Relaxed surfaces of LaCsSr2Ru8As8 (P4/mmm)

Miller indices refer to the conventional cell with roughly a = 4.2 Å, c = 23.9 Å. A slab's termination, or an adsorbate's site, needn't be the most stable one. Unless it was free, the lattice is the bulk crystal's, which may come from another functional.

A (001) slab (16 As, 2 Cs, 2 La, 16 Ru and 4 Sr atoms), relaxed in r2SCAN:
40
Lattice="5.8849 0 0 0 5.8849 0 0 0 40.5116" pbc="T T F"
Cs 0 0 8.522
As 2.942 0 10.544
As 0 2.942 10.544
Ru 1.478 1.478 11.791
Ru 4.407 1.478 11.791
Ru 1.478 4.407 11.791
Ru 4.407 4.407 11.791
As 0 0 12.991
As 2.942 2.942 13.013
Sr 2.942 0 14.592
Sr 0 2.942 14.592
As 0 0 16.268
As 2.942 2.942 16.272
Ru 1.471 1.471 17.516
Ru 4.414 1.471 17.516
Ru 1.471 4.414 17.516
Ru 4.414 4.414 17.516
As 2.942 0 18.718
As 0 2.942 18.718
La 0 0 20.258
La 2.942 2.942 20.253
As 2.942 0 21.794
As 0 2.942 21.794
Ru 1.472 1.472 22.996
Ru 4.413 1.472 22.996
Ru 1.472 4.413 22.996
Ru 4.413 4.413 22.996
As 0 0 24.24
As 2.942 2.942 24.244
Sr 2.942 0 25.92
Sr 0 2.942 25.92
As 0 0 27.499
As 2.942 2.942 27.52
Ru 1.464 1.464 28.721
Ru 4.421 1.464 28.721
Ru 1.464 4.421 28.721
Ru 4.421 4.421 28.721
As 2.942 0 29.967
As 0 2.942 29.967
Cs 2.942 2.942 31.989

A (102) slab (24 As, 3 Cs, 3 La, 24 Ru and 6 Sr atoms), relaxed in r2SCAN:
60
Lattice="4.1612 0 0 0 25.5264 0 0 0 27.3876" pbc="T T F"
As 2.081 0.765 8.209
As 0 6.769 8.273
As 0 20.985 8.358
As 2.081 14.868 8.578
Ru 0 1.791 8.755
Ru 2.081 7.804 8.756
Ru 2.081 21.854 9.046
Ru 0 15.813 9.143
La 0 24.109 9.404
Cs 0 11.625 9.525
Sr 2.081 4.64 9.559
Sr 2.081 18.524 9.643
Ru 2.081 1.178 10.611
Ru 0 7.236 10.619
Ru 0 21.074 10.89
As 0 2.36 11.039
As 2.081 8.45 11.04
Ru 2.081 15.039 10.965
As 2.081 22.174 11.346
As 0 16.183 11.467
As 0 5.421 12.172
As 2.081 24.912 12.175
As 2.081 13.077 12.423
As 0 19.161 12.387
Ru 0 0.509 12.6
Ru 2.081 6.563 12.575
Ru 2.081 20.292 12.832
Ru 0 14.233 12.863
Sr 2.081 3.186 13.53
Cs 0 10.05 13.694
La 0 22.813 13.694
Sr 2.081 16.914 13.857
Ru 0 5.866 14.524
Ru 2.081 25.334 14.555
Ru 2.081 13.536 14.813
Ru 0 19.591 14.788
As 0 0.938 15
As 2.081 7.023 14.965
As 0 14.679 15.216
As 2.081 20.714 15.212
As 0 3.917 15.921
As 2.081 23.452 16.042
As 2.081 11.649 16.348
As 0 17.739 16.349
Ru 2.081 5.061 16.423
Ru 0 24.552 16.497
Ru 0 12.864 16.769
Ru 2.081 18.922 16.776
Sr 2.081 1.576 17.744
Sr 2.081 15.459 17.828
Cs 0 8.475 17.863
La 0 21.517 17.983
Ru 0 4.287 18.245
Ru 2.081 23.772 18.341
Ru 2.081 12.296 18.632
Ru 0 18.308 18.632
As 2.081 5.232 18.809
As 0 24.641 19.03
As 0 13.331 19.114
As 2.081 19.334 19.179

A (118) slab (40 As, 5 Cs, 5 La, 40 Ru and 10 Sr atoms), relaxed in r2SCAN:
100
Lattice="5.8849 0 0 0 33.7111 0 0 0 26.9542" pbc="T T F"
As 2.942 6.051 8.268
As 0 14.505 8.414
As 2.942 2.467 8.529
Ru 1.373 4.329 8.625
Ru 4.511 4.329 8.625
As 0 10.767 8.592
Ru 1.498 12.687 8.802
Ru 4.387 12.687 8.802
Cs 2.942 32.531 8.826
Sr 0 7.372 9.234
La 2.942 15.607 9.474
Sr 0 23.286 9.502
As 2.942 27.727 9.739
As 0 20.088 10.11
Ru 1.311 26.101 10.239
Ru 4.574 26.101 10.239
Ru 1.469 2.094 10.409
Ru 4.415 2.094 10.409
As 2.942 24.239 10.368
As 0 0.158 10.501
As 0 4 10.537
As 2.942 8.371 10.465
Ru 1.466 10.31 10.464
Ru 4.419 10.31 10.464
As 0 16.469 10.489
Ru 1.563 18.299 10.501
Ru 4.322 18.299 10.501
As 2.942 12.2 10.592
Cs 0 29.879 11.04
Sr 2.942 5.071 11.395
La 0 13.246 11.385
Sr 2.942 21.252 11.548
As 2.942 1.805 12.29
As 0 9.971 12.345
Ru 1.496 24.258 12.344
Ru 4.389 24.258 12.344
As 0 26.188 12.254
Ru 1.477 8.072 12.376
Ru 4.408 8.072 12.376
Ru 1.452 16.123 12.394
Ru 4.433 16.123 12.394
As 2.942 18.053 12.419
Ru 1.465 33.633 12.418
Ru 4.42 33.633 12.418
As 0 6.196 12.608
As 0 22.405 12.637
As 2.942 31.718 12.643
As 2.942 14.288 12.677
Sr 0 19.244 13.408
Sr 0 2.976 13.547
La 2.942 11.11 13.477
Cs 2.942 27.966 13.477
As 2.942 7.933 14.278
As 0 16.025 14.346
As 2.942 24.214 14.311
As 0 33.527 14.317
As 2.942 4.168 14.536
Ru 1.465 22.299 14.537
Ru 4.42 22.299 14.537
Ru 1.452 6.098 14.56
Ru 4.433 6.098 14.56
As 0 12.25 14.609
Ru 1.477 14.149 14.579
Ru 4.408 14.149 14.579
Ru 1.496 31.674 14.61
Ru 4.389 31.674 14.61
As 2.942 20.416 14.664
As 0 29.744 14.7
Sr 2.942 0.969 15.406
La 0 8.975 15.569
Sr 2.942 17.15 15.56
Cs 0 26.053 15.914
As 2.942 10.021 16.362
As 0 18.22 16.417
Ru 1.563 3.922 16.453
Ru 4.322 3.922 16.453
As 0 5.752 16.465
Ru 1.466 11.911 16.49
Ru 4.419 11.911 16.49
As 2.942 13.85 16.49
Ru 1.469 20.127 16.545
Ru 4.415 20.127 16.545
As 0 22.063 16.453
As 2.942 31.693 16.586
Ru 1.311 29.831 16.715
Ru 4.574 29.831 16.715
As 0 2.133 16.844
As 2.942 28.205 17.215
La 2.942 6.614 17.48
Sr 0 32.646 17.452
Sr 0 14.849 17.72
Cs 2.942 23.401 18.129
Ru 1.498 9.534 18.153
Ru 4.387 9.534 18.153
Ru 1.373 17.892 18.329
Ru 4.511 17.892 18.329
As 0 11.454 18.362
As 2.942 19.754 18.426
As 0 7.716 18.54
As 2.942 16.169 18.686

A (103) slab (24 As, 3 Cs, 3 La, 24 Ru and 6 Sr atoms), relaxed in r2SCAN with the first 23 atoms held:
60
Lattice="4.1612 0 0 0 27.1694 0 0 0 28.2144" pbc="T T F"
Ru 0 2.736 12.061
Ru 2.081 17.087 12.458
As 2.081 3.84 12.632
As 2.081 21.844 12.576
Sr 2.081 13.536 12.963
Ru 0 22.912 13.128
As 0 0.704 13.353
Ru 2.081 10.094 13.525
La 0 19.521 13.717
Ru 2.081 1.78 13.909
As 0 11.17 14.082
Ru 0 16.131 14.306
Sr 2.081 25.507 14.471
As 2.081 8.034 14.802
As 2.081 17.199 14.858
Ru 2.081 21.956 14.976
Ru 0 9.138 15.373
As 0 23.061 15.548
Cs 0 4.981 15.565
As 0 14.07 15.582
Ru 0 0.824 15.757
Ru 2.081 15.175 16.154
As 2.081 19.932 16.272
As 0 18.41 8.202
As 2.081 23.724 8.83
Ru 2.081 19.206 9.01
Sr 2.081 15.922 9.324
Ru 0 24.676 9.5
As 0 2.533 9.677
La 0 21.392 9.66
Ru 2.081 12.332 10.048
As 0 13.337 10.216
Ru 2.081 3.498 10.278
Sr 2.081 0.25 10.687
Ru 0 18.168 10.709
As 2.081 10.186 11.109
As 2.081 19.201 11.338
Ru 2.081 23.833 11.261
Cs 0 7.02 11.639
Ru 0 11.28 11.688
As 0 24.956 11.839
As 0 16.018 11.873
As 2.081 1.906 16.341
Sr 2.081 11.59 16.724
Ru 0 20.99 16.83
As 0 25.892 16.914
Ru 2.081 8.196 17.187
La 0 17.536 17.582
Ru 2.081 26.957 17.559
As 0 9.337 17.803
Ru 0 14.432 17.919
Sr 2.081 23.379 18.341
As 2.081 6.213 18.525
As 2.081 15.408 18.597
Ru 2.081 19.991 18.593
Ru 0 7.234 18.912
Cs 0 2.819 19.337
As 0 20.845 19.309
Ru 0 25.949 19.266
As 2.081 26.805 19.957

A (113) slab (32 As, 4 Cs, 4 La, 32 Ru and 8 Sr atoms), relaxed in r2SCAN with the first 33 atoms held:
80
Lattice="5.8849 0 0 2.9424 25.6954 0 0 0 27.6895" pbc="T T F"
As 2.942 12.821 11.755
Ru 4.414 17.562 11.922
Ru 7.356 17.562 11.922
As 2.942 22.086 12.011
As 2.942 5.071 12.053
Sr 5.885 14.312 12.3
Ru 1.471 11.178 12.72
Ru 4.414 11.178 12.72
Cs 5.885 7.288 12.864
As 2.942 15.888 12.876
As 5.885 24.384 12.851
Ru 1.471 3.398 13.007
Ru 4.414 3.398 13.007
Sr 5.885 0.264 13.427
As 2.942 9.505 13.675
As 5.885 18.185 13.717
Ru 4.414 22.71 13.805
Ru 7.356 22.71 13.805
As 2.942 1.755 13.973
La 2.942 19.63 14.245
As 5.885 11.81 14.518
Ru 4.414 16.551 14.686
Ru 7.356 16.551 14.686
As 5.885 4.06 14.816
As 5.885 21.076 14.774
Sr 2.942 13.301 15.063
Ru 1.471 10.168 15.483
Ru 4.414 10.168 15.483
Cs 2.942 6.277 15.627
As 5.885 14.877 15.64
As 2.942 23.373 15.614
Ru 1.471 2.387 15.771
Ru 4.414 2.387 15.771
As 5.885 20.452 8.305
La 2.942 21.74 8.866
As 5.885 13.718 9.021
As 5.885 23.164 9.156
As 5.885 5.556 9.282
Ru 4.393 18.888 9.343
Ru 7.377 18.888 9.343
Sr 2.942 15.356 9.548
Cs 2.942 8.181 9.581
Ru 1.518 12.221 10.009
Ru 4.367 12.221 10.009
As 5.885 17.08 10.039
As 2.942 25.321 10.019
Ru 1.611 4.184 10.287
Ru 4.274 4.184 10.287
Sr 2.942 1.164 10.51
As 5.885 10.549 10.876
Ru 4.419 23.71 11.007
Ru 7.351 23.71 11.007
As 2.942 19.292 11.145
As 5.885 2.62 11.228
La 5.885 20.612 11.467
Sr 5.885 24.936 16.177
As 5.885 8.39 16.282
As 5.885 0.627 16.525
As 2.942 17.158 16.516
Ru 4.42 21.744 16.566
Ru 7.35 21.744 16.566
As 2.942 10.85 17.29
Ru 4.457 15.523 17.376
Ru 7.313 15.523 17.376
As 2.942 20.02 17.4
As 2.942 2.907 17.631
La 5.885 18.725 17.745
Sr 5.885 12.374 17.962
Ru 1.308 9.231 18.118
Ru 4.577 9.231 18.118
Ru 1.379 1.175 18.373
Ru 4.506 1.175 18.373
As 2.942 14.038 18.417
As 5.885 22.333 18.423
Cs 5.885 5.265 18.844
Sr 2.942 23.771 19
As 2.942 7.859 19.104
Ru 4.4 20.613 19.142
Ru 7.37 20.613 19.142
As 5.885 25.441 19.416

A (101) slab (24 As, 3 Cs, 3 La, 24 Ru and 6 Sr atoms), relaxed in r2SCAN with the first 24 atoms held:
60
Lattice="4.1612 0 0 0 24.4878 0 0 0 28.9582" pbc="T T F"
As 2.081 13.156 12.291
Ru 2.081 1.286 12.355
Ru 0 14.381 12.502
As 0 2.513 12.567
Sr 2.081 17.139 12.978
As 0 5.731 13.122
Ru 2.081 6.924 13.327
Ru 0 20.019 13.474
As 2.081 21.204 13.678
Cs 0 10.476 13.94
As 2.081 24.236 14.201
Ru 0 0.933 14.406
Ru 2.081 14.028 14.552
As 0 15.221 14.758
Sr 2.081 3.813 14.902
As 0 18.439 15.313
Ru 0 6.571 15.378
Ru 2.081 19.666 15.525
As 2.081 7.796 15.589
La 0 22.366 15.99
As 2.081 12.449 16.391
Ru 2.081 0.579 16.456
Ru 0 13.674 16.603
As 0 1.806 16.667
As 2.081 14.249 8.128
Ru 0 15.292 8.518
Sr 2.081 17.892 8.915
As 0 6.344 9.062
Ru 2.081 7.454 9.35
Ru 0 20.848 9.539
As 2.081 21.97 9.527
Cs 0 11.26 9.58
As 2.081 0.43 10.039
Ru 0 1.455 10.437
Ru 2.081 14.808 10.467
Sr 2.081 4.52 10.736
As 0 16.009 10.759
As 0 19.174 11.22
Ru 0 7.242 11.28
Ru 2.081 20.399 11.421
As 2.081 8.509 11.481
La 0 23.12 11.709
As 0 4.899 17.091
Ru 2.081 6.113 17.393
Sr 2.081 16.58 17.469
Ru 0 19.475 17.582
As 2.081 20.666 17.666
As 2.081 23.424 18.153
Cs 0 9.651 18.324
Ru 0 0.089 18.456
Ru 2.081 13.421 18.546
As 0 14.492 18.854
Sr 2.081 2.794 19.291
Ru 0 5.592 19.329
Ru 2.081 19.421 19.609
As 2.081 6.617 19.738
As 0 18.341 19.815
La 0 21.681 20.358
Ru 2.081 23.99 20.392
As 0 0.488 20.944

A (112) slab (32 As, 4 Cs, 4 La, 32 Ru and 8 Sr atoms), relaxed in r2SCAN:
80
Lattice="5.8849 0 0 0 24.8388 0 0 0 28.3915" pbc="T T F"
As 0 16.64 8.495
Sr 2.942 18.069 8.639
As 0 19.559 8.914
Ru 1.461 1.149 9.152
Ru 4.424 1.149 9.152
As 2.942 21.857 9.423
As 0 8.459 9.489
Cs 2.942 11.1 9.517
Ru 1.54 15.213 9.613
Ru 4.345 15.213 9.613
La 0 23.65 9.595
As 2.942 24.571 10.285
As 0 13.565 10.523
Ru 1.631 7.157 10.565
Ru 4.253 7.157 10.565
Ru 1.475 20.413 10.648
Ru 4.41 20.413 10.648
As 0 2.24 10.667
Sr 2.942 3.957 10.86
As 2.942 15.934 11.373
As 0 5.573 11.483
Sr 0 17.334 11.579
Ru 1.48 0.775 11.937
Ru 4.405 0.775 11.937
As 2.942 18.923 11.859
As 2.942 8.128 12.339
Ru 1.461 14.292 12.319
Ru 4.424 14.292 12.319
As 0 21.296 12.33
Cs 0 10.391 12.705
La 2.942 22.713 12.73
As 0 24.141 13.121
Ru 1.458 6.405 13.242
Ru 4.427 6.405 13.242
As 2.942 12.7 13.403
As 2.942 1.658 13.642
Ru 1.47 19.827 13.567
Ru 4.415 19.827 13.567
Sr 0 3.3 13.892
As 0 15.094 14.068
As 2.942 4.865 14.323
Sr 2.942 16.659 14.5
As 0 18.301 14.75
Ru 1.473 0.132 14.825
Ru 4.412 0.132 14.825
As 0 7.259 14.989
Ru 1.484 13.554 15.149
Ru 4.4 13.554 15.149
As 2.942 20.657 15.271
Cs 2.942 9.567 15.686
La 0 22.085 15.662
Ru 1.482 5.667 16.072
Ru 4.403 5.667 16.072
As 0 11.831 16.052
As 2.942 23.502 16.062
As 0 1.036 16.532
Ru 1.463 19.184 16.454
Ru 4.422 19.184 16.454
Sr 2.942 2.625 16.813
As 2.942 14.386 16.909
As 0 4.025 17.019
Sr 0 16.001 17.532
As 2.942 17.719 17.725
Ru 1.468 24.384 17.743
Ru 4.417 24.384 17.743
Ru 1.311 12.802 17.827
Ru 4.574 12.802 17.827
As 2.942 6.394 17.869
As 0 20.226 18.107
Ru 1.403 4.746 18.779
Ru 4.482 4.746 18.779
La 2.942 21.148 18.796
Cs 0 8.859 18.875
As 2.942 11.5 18.903
As 0 22.941 18.968
Ru 1.481 18.81 19.239
Ru 4.403 18.81 19.239
As 2.942 0.4 19.478
Sr 0 1.89 19.753
As 2.942 3.319 19.897

A (113) slab (32 As, 4 Cs, 4 La, 32 Ru and 8 Sr atoms), relaxed in r2SCAN with the first 33 atoms held:
80
Lattice="5.8849 0 0 2.9424 25.6954 0 0 0 27.6895" pbc="T T F"
Ru 4.414 13.2 11.919
Ru 7.356 13.2 11.919
As 2.942 0.71 12.05
Cs 5.885 9.31 12.062
As 2.942 17.909 12.075
Ru 1.471 5.42 12.206
Ru 4.414 5.42 12.206
Sr 5.885 2.286 12.626
As 2.942 11.527 12.873
As 5.885 20.207 12.915
Ru 4.414 24.731 13.004
Ru 7.356 24.731 13.004
As 2.942 3.777 13.172
La 2.942 21.652 13.444
As 5.885 13.832 13.717
Ru 4.414 18.573 13.884
Ru 7.356 18.573 13.884
As 5.885 6.082 14.015
As 5.885 23.097 13.973
Sr 2.942 15.323 14.262
Ru 1.471 12.189 14.682
Ru 4.414 12.189 14.682
Cs 2.942 8.299 14.826
As 5.885 16.898 14.838
As 2.942 25.395 14.813
Ru 1.471 4.409 14.969
Ru 4.414 4.409 14.969
Sr 2.942 1.275 15.39
As 5.885 10.516 15.637
As 2.942 19.196 15.679
Ru 4.414 23.72 15.767
Ru 7.356 23.72 15.767
As 5.885 2.766 15.935
As 5.885 16.005 8.409
As 5.885 7.724 8.592
Sr 2.942 17.451 8.806
Cs 2.942 10.343 8.857
As 5.885 1.442 9.264
Ru 4.348 14.451 9.341
Ru 7.421 14.451 9.341
As 5.885 18.953 9.306
Ru 1.633 6.351 9.577
Ru 4.252 6.351 9.577
Sr 2.942 3.189 9.728
As 5.885 12.702 10.047
As 2.942 21.229 10.107
Ru 4.468 25.666 10.321
Ru 7.302 25.666 10.321
As 5.885 4.724 10.4
La 5.885 22.764 10.607
Ru 4.401 19.592 11.097
Ru 7.368 19.592 11.097
As 2.942 14.955 11.167
As 2.942 24.032 11.19
As 2.942 7.198 11.41
Sr 5.885 16.356 11.559
La 5.885 20.716 16.284
As 2.942 12.94 16.472
As 2.942 21.986 16.571
Ru 4.432 17.612 16.654
Ru 7.338 17.612 16.654
As 2.942 5.039 16.81
Ru 1.343 11.374 17.4
Ru 4.542 11.374 17.4
Sr 5.885 14.438 17.37
As 5.885 24.233 17.65
Ru 1.422 3.372 17.684
Ru 4.463 3.372 17.684
As 2.942 15.997 17.69
Cs 5.885 7.389 18.108
Sr 5.885 0.24 18.158
As 2.942 9.987 18.393
As 5.885 18.389 18.442
Ru 4.363 22.477 18.38
Ru 7.407 22.477 18.38
As 2.942 1.884 18.682
La 2.942 19.241 19.173
Ru 4.379 16.855 19.371
Ru 7.39 16.855 19.371
As 5.885 21.006 19.501

A (100) slab (24 As, 3 Cs, 3 La, 24 Ru and 6 Sr atoms), relaxed in r2SCAN with the first 20 atoms held:
60
Lattice="4.1612 0 0 0 24.1316 0 0 0 26.7831" pbc="T T F"
La 0 0 12.351
Ru 2.081 2.741 12.351
As 0 3.985 12.351
As 0 7.25 12.351
Ru 2.081 8.462 12.351
Cs 0 12.066 12.351
Ru 2.081 15.67 12.351
As 0 16.881 12.351
As 0 20.146 12.351
Ru 2.081 21.391 12.351
As 2.081 1.539 14.432
Ru 0 2.741 14.432
Sr 2.081 5.663 14.432
Ru 0 8.462 14.432
As 2.081 9.705 14.432
As 2.081 14.426 14.432
Ru 0 15.67 14.432
Sr 2.081 18.469 14.432
Ru 0 21.391 14.432
As 2.081 22.593 14.432
La 0 0 7.926
As 0 3.347 7.902
As 0 20.785 7.902
Cs 0 12.066 8.079
As 0 7.31 8.18
As 0 16.822 8.18
Ru 2.081 2.308 8.287
Ru 2.081 8.42 8.332
Ru 2.081 15.711 8.332
Ru 2.081 21.824 8.287
Sr 2.081 5.46 9.896
Sr 2.081 18.671 9.896
Ru 0 2.587 10.292
Ru 0 8.444 10.282
As 2.081 9.743 10.3
As 2.081 14.388 10.3
Ru 0 15.687 10.282
Ru 0 21.545 10.292
As 2.081 1.399 10.408
As 2.081 22.732 10.408
As 0 7.142 16.417
As 0 16.99 16.417
Ru 2.081 2.712 16.523
As 0 3.956 16.51
Ru 2.081 8.371 16.509
Ru 2.081 15.761 16.509
As 0 20.176 16.51
Ru 2.081 21.42 16.523
La 0 0 16.699
Cs 0 12.066 16.906
Ru 0 2.597 18.456
Ru 0 8.198 18.516
Ru 0 15.934 18.516
Ru 0 21.535 18.456
Sr 2.081 5.594 18.573
Sr 2.081 18.538 18.573
As 2.081 1.497 18.666
As 2.081 9.282 18.734
As 2.081 14.85 18.734
As 2.081 22.634 18.666

A (201) slab (40 As, 5 Cs, 5 La, 40 Ru and 10 Sr atoms), relaxed in r2SCAN with the first 43 atoms held:
100
Lattice="4.1612 0 0 0 48.4423 0 0 0 28.5371" pbc="T T F"
As 0 16.461 12.055
Sr 2.081 42.264 12.192
As 0 19.714 12.336
Ru 2.081 20.955 12.443
Ru 0 45.176 12.443
As 2.081 46.373 12.546
La 0 23.685 12.678
As 2.081 0.997 12.81
Ru 0 2.194 12.914
Ru 2.081 26.415 12.914
As 0 27.656 13.021
Sr 2.081 5.106 13.165
As 0 30.909 13.301
Ru 0 7.894 13.405
Ru 2.081 32.115 13.405
As 2.081 9.133 13.512
Cs 0 35.706 13.715
As 2.081 13.837 13.917
Ru 0 15.076 14.024
Ru 2.081 39.297 14.024
As 0 40.504 14.128
Sr 2.081 17.864 14.265
As 0 43.757 14.409
Ru 0 20.776 14.516
Ru 2.081 44.997 14.516
As 2.081 21.973 14.619
La 0 47.727 14.751
As 2.081 25.039 14.883
Ru 2.081 2.015 14.987
Ru 0 26.237 14.987
As 0 3.256 15.093
Sr 2.081 29.148 15.238
As 0 6.509 15.374
Ru 2.081 7.715 15.478
Ru 0 31.937 15.478
As 2.081 33.176 15.585
Cs 0 11.306 15.788
As 2.081 37.879 15.99
Ru 2.081 14.897 16.097
Ru 0 39.118 16.097
As 0 16.104 16.201
Sr 2.081 41.907 16.338
As 0 19.357 16.482
As 0 20.675 7.968
La 0 24.063 8.293
Ru 2.081 21.697 8.431
As 0 27.467 8.559
Ru 2.081 26.378 8.835
As 2.081 14.492 9.629
Ru 0 15.563 9.912
Sr 2.081 18.455 9.861
As 0 44.437 9.986
Ru 0 21.267 10.405
Ru 2.081 45.475 10.431
La 0 47.586 10.382
As 2.081 22.449 10.612
Sr 2.081 29.328 10.813
Ru 2.081 2.401 10.939
As 0 3.54 10.9
As 2.081 25.258 10.853
Ru 0 26.46 10.853
As 0 6.833 11.237
Cs 0 11.686 11.343
As 2.081 33.301 11.312
Ru 0 32.196 11.378
Ru 2.081 7.9 11.481
As 2.081 38.445 11.781
Ru 2.081 15.257 11.916
Ru 0 39.509 12.018
Ru 0 45.028 16.422
Ru 2.081 20.614 16.597
As 2.081 46.114 16.698
As 2.081 0.53 16.929
Ru 0 1.664 16.863
La 0 23.294 17.011
Ru 2.081 26.027 17.066
As 0 27.266 17.161
As 0 30.456 17.342
Sr 2.081 4.746 17.362
Ru 0 7.512 17.54
Ru 2.081 31.684 17.54
As 2.081 8.793 17.652
Ru 2.081 39.095 18.031
As 2.081 13.463 18.06
Cs 0 35.283 18.115
Ru 0 14.744 18.161
As 0 40.241 18.207
Sr 2.081 17.511 18.48
Ru 0 20.589 18.518
As 2.081 21.647 18.836
Ru 0 25.743 18.979
As 2.081 24.624 19.088
Sr 2.081 28.738 19.35
As 0 6.095 19.466
Ru 2.081 7.251 19.46
Ru 0 31.359 19.511
As 2.081 32.431 19.824
Cs 0 10.932 20.024
Ru 2.081 14.687 20.101
As 0 15.818 20.301
